Relaxed crystal structures

Sr2CdBr6 (P-3), relaxed in r2SCAN+rVV10:
{"group": "P-3", "cell": {"a": 7.63, "c": 5.111}, "sites": [["Sr", "2d", "1/3", "2/3", 0.24], ["Cd", "1a", 0, 0, 0], ["Br", "6g", 0.0877, 0.3656, 0.7513]]}

Mg5SeS4 (I4/mmm), relaxed in r2SCAN+rVV10:
{"group": "I4/mmm", "cell": {"a": 3.712, "c": 26.202}, "sites": [["Mg", "2a", 0, 0, 0], ["Mg", "4e", 0, 0, 0.2003], ["Mg", "4e", 0, 0, 0.3965], ["Se", "2b", 0, 0, 0.5], ["S", "4e", 0, 0, 0.1017], ["S", "4e", 0, 0, 0.2989]]}

CaLu2Te4 (P2/m), relaxed in r2SCAN+rVV10:
{"group": "P2/m", "cell": {"a": 7.369, "b": 4.311, "c": 7.622, "beta": 107.92}, "sites": [["Ca", "1a", 0, 0, 0], ["Lu", "1f", 0, 0.5, 0.5], ["Lu", "1g", 0.5, 0, 0.5], ["Te", "2m", 0.2465, 0, 0.7363], ["Te", "2n", 0.262, 0.5, 0.2581]]}

AgI4 (P1), relaxed in r2SCAN+rVV10:
{"group": "P1", "cell": {"a": 4.486, "b": 7.81, "c": 11.791, "alpha": 79.81, "beta": 71.98, "gamma": 85}, "sites": [["Ag", "1a", 0, 0, 0], ["Ag", "1a", 0.1752, 0.8215, 0.5138], ["I", "1a", 0.127, 0.6956, 0.8912], ["I", "1a", 0.5178, -0.1193, 0.6655], ["I", "1a", 0.2597, 0.4726, 0.4743], ["I", "1a", 0.8764, 0.3377, 0.7101], ["I", "1a", 0.495, 0.2117, 0.9671], ["I", "1a", 0.7302, 0.5283, 0.1366], ["I", "1a", 0.8772, 0.8184, 0.2445], ["I", "1a", 1.0293, 1.097, 0.35]]}

Mg5SeS4 (I4/m), relaxed in r2SCAN+rVV10:
{"group": "I4/m", "cell": {"a": 8.289, "c": 5.248}, "sites": [["Se", "2a", 0, 0, 0], ["S", "8h", 0.1989, 0.399, 0], ["Mg", "2b", 0, 0, 0.5], ["Mg", "8h", 0.3076, 0.1037, 0]]}

Sr2CdBr6 (P21/c), relaxed in r2SCAN+rVV10:
{"group": "P2_1/n", "cell": {"a": 6.88, "b": 7.939, "c": 9.946, "beta": 90.94}, "sites": [["Cd", "2a", 0, 0, 0], ["Sr", "4e", 0.9573, 0.6124, 0.2476], ["Br", "4e", 0.1271, 0.968, 0.2583], ["Br", "4e", 0.6653, 0.8256, 0.0616], ["Br", "4e", 0.1651, 0.6855, 0.9419]]}
